Relaxed structures: Cmcm CaAg(001) on F-43m BAs(110)

3 cells of CaAg(001) on 4 of BAs(110), with [110] along [1-1-2]; the film is strained by −1.9% and −2.1% in the plane and +2.1% along its normal. The learned potential PET-MAD placed the film on the substrate, for up to three pairs of terminations. DFT then relaxed up to 6 Å on each side of the interface, with the rest of the substrate held and the rest of the film rigid, and the same atoms of each slab alone.

The interface (15 Ag, 56 As, 56 B and 15 Ca atoms), relaxed in r2SCAN+rVV10:
142
Lattice="3.3803 4.7805 0 -10.1409 4.7805 0 0 0 48" pbc="T T F"
As -0.004 1.116 7.226
As -6.764 5.897 7.226
As -3.384 5.897 7.226
As -0.003 5.897 7.226
B -1.693 2.119 7.752
B -8.453 6.899 7.752
B -5.073 6.899 7.752
B -1.693 6.899 7.752
As -5.071 3.611 9.067
As -1.69 3.611 9.067
As 1.69 3.611 9.067
B -6.762 4.776 9.052
B -3.381 4.776 9.052
B -0.001 4.776 9.052
As -5.071 8.392 9.067
B -6.762 9.556 9.052
As 0.003 1.188 10.753
B -1.688 2.383 10.77
As -6.758 5.969 10.753
As -3.378 5.969 10.753
As 0.003 5.969 10.753
B -8.448 7.164 10.77
B -5.068 7.164 10.77
B -1.688 7.164 10.77
B 0 0 12.445
As -5.07 3.585 12.445
As -1.69 3.585 12.445
As 1.69 3.585 12.445
B -6.761 4.78 12.445
B -3.38 4.78 12.445
B 0 4.78 12.445
As -5.07 8.366 12.445
As 0 1.195 14.135
B -5.07 2.39 14.135
B -1.69 2.39 14.135
B 1.69 2.39 14.135
As -6.761 5.976 14.135
As -3.38 5.976 14.135
As 0 5.976 14.135
B -5.07 7.171 14.135
B 0 0 15.825
As -5.07 3.585 15.825
As -1.69 3.585 15.825
As 1.69 3.585 15.825
B -6.761 4.78 15.825
B -3.38 4.78 15.825
B 0 4.78 15.825
As -5.07 8.366 15.825
As 0 1.195 17.516
B -5.07 2.39 17.516
B -1.69 2.39 17.516
B 1.69 2.39 17.516
As -6.761 5.976 17.516
As -3.38 5.976 17.516
As 0 5.976 17.516
B -5.07 7.171 17.516
B 0 0 19.206
As -5.07 3.585 19.206
As -1.69 3.585 19.206
As 1.69 3.585 19.206
B -6.761 4.78 19.206
B -3.38 4.78 19.206
B 0 4.78 19.206
As -5.07 8.366 19.206
As 0 1.195 20.896
B -5.07 2.39 20.896
B -1.69 2.39 20.896
B 1.69 2.39 20.896
As -6.761 5.976 20.896
As -3.38 5.976 20.896
As 0 5.976 20.896
B -5.07 7.171 20.896
B 0 0 22.586
As -5.07 3.585 22.586
As -1.69 3.585 22.586
As 1.69 3.585 22.586
B -6.761 4.78 22.586
B -3.38 4.78 22.586
B 0 4.78 22.586
As -5.07 8.366 22.586
As 0 1.195 24.276
B -5.07 2.39 24.276
B -1.69 2.39 24.276
B 1.69 2.39 24.276
As -6.761 5.976 24.276
As -3.38 5.976 24.276
As 0 5.976 24.276
B -5.07 7.171 24.276
As 1.691 3.6 25.935
As -5.07 3.572 25.97
As -1.701 3.592 25.976
B -6.75 4.768 25.954
B -3.391 4.78 25.985
B -0.007 4.776 25.965
As -5.061 8.363 25.971
B -6.754 9.553 25.957
B -8.432 7.127 27.529
As 0.002 1.224 27.646
B -1.692 2.376 27.641
As -6.752 5.974 27.645
B -1.701 7.14 27.646
As -3.386 5.961 27.723
As -0.003 5.965 27.686
B -5.068 7.18 27.659
As 1.767 3.549 29.206
As -5.133 3.576 29.336
B 0.059 4.626 29.253
B 3.347 4.788 29.279
B -6.779 4.851 29.34
As -1.662 3.448 29.445
B -3.369 4.676 29.354
As -5.137 8.404 29.368
Ag 1.648 5.45 31.135
Ca -1.38 5.928 31.113
Ag -6.199 6.468 31.066
Ca 0.78 2.22 31.397
Ag -3.946 4.366 31.595
Ca -7.033 3.704 31.721
Ca -2.177 2.716 33.594
Ag 0.277 4.607 33.618
Ag -7.578 5.994 33.727
Ca -6.865 8.962 33.669
Ag -5.145 2.787 33.795
Ca -4.507 5.835 33.961
Ca 0.787 2.404 36.13
Ag -4.011 3.76 36.131
Ca -7.1 3.998 36.13
Ag 1.622 5.354 36.131
Ca -1.466 5.591 36.13
Ag -6.265 6.947 36.131
Ca -2.27 2.612 38.482
Ag -5.379 2.812 38.493
Ag 0.255 4.406 38.493
Ca -4.524 5.799 38.482
Ag -7.633 5.999 38.493
Ca -6.777 8.986 38.482
Ca 0.839 2.426 40.811
Ag -3.94 3.82 40.762
Ca -7.048 4.02 40.811
Ag 1.694 5.413 40.762
Ca -1.414 5.613 40.811
Ag -6.193 7.007 40.762

The strained slab of Cmcm CaAg(001) alone (15 Ag and 15 Ca atoms), relaxed in r2SCAN+rVV10:
30
Lattice="3.3803 4.7805 0 -10.1409 4.7805 0 0 0 22.4" pbc="T T F"
Ca 0.884 2.48 6.469
Ca -7.003 4.074 6.469
Ca -1.37 5.667 6.469
Ag -3.902 3.875 6.557
Ag 1.732 5.468 6.557
Ag -6.155 7.062 6.557
Ca -2.234 2.665 8.845
Ag -5.332 2.865 8.812
Ag 0.302 4.458 8.812
Ca -4.488 5.852 8.845
Ag -7.586 6.051 8.812
Ca -6.741 9.039 8.845
Ca 0.824 2.45 11.2
Ag -3.975 3.806 11.201
Ca -7.064 4.044 11.2
Ag 1.659 5.4 11.201
Ca -1.43 5.637 11.2
Ag -6.228 6.993 11.201
Ca -2.234 2.658 13.551
Ag -5.343 2.858 13.563
Ag 0.291 4.452 13.563
Ca -4.487 5.845 13.551
Ag -7.596 6.045 13.563
Ca -6.741 9.032 13.551
Ag -3.903 3.866 15.832
Ag 1.731 5.459 15.832
Ag -6.157 7.053 15.832
Ca 0.876 2.472 15.881
Ca -7.012 4.066 15.881
Ca -1.378 5.659 15.881
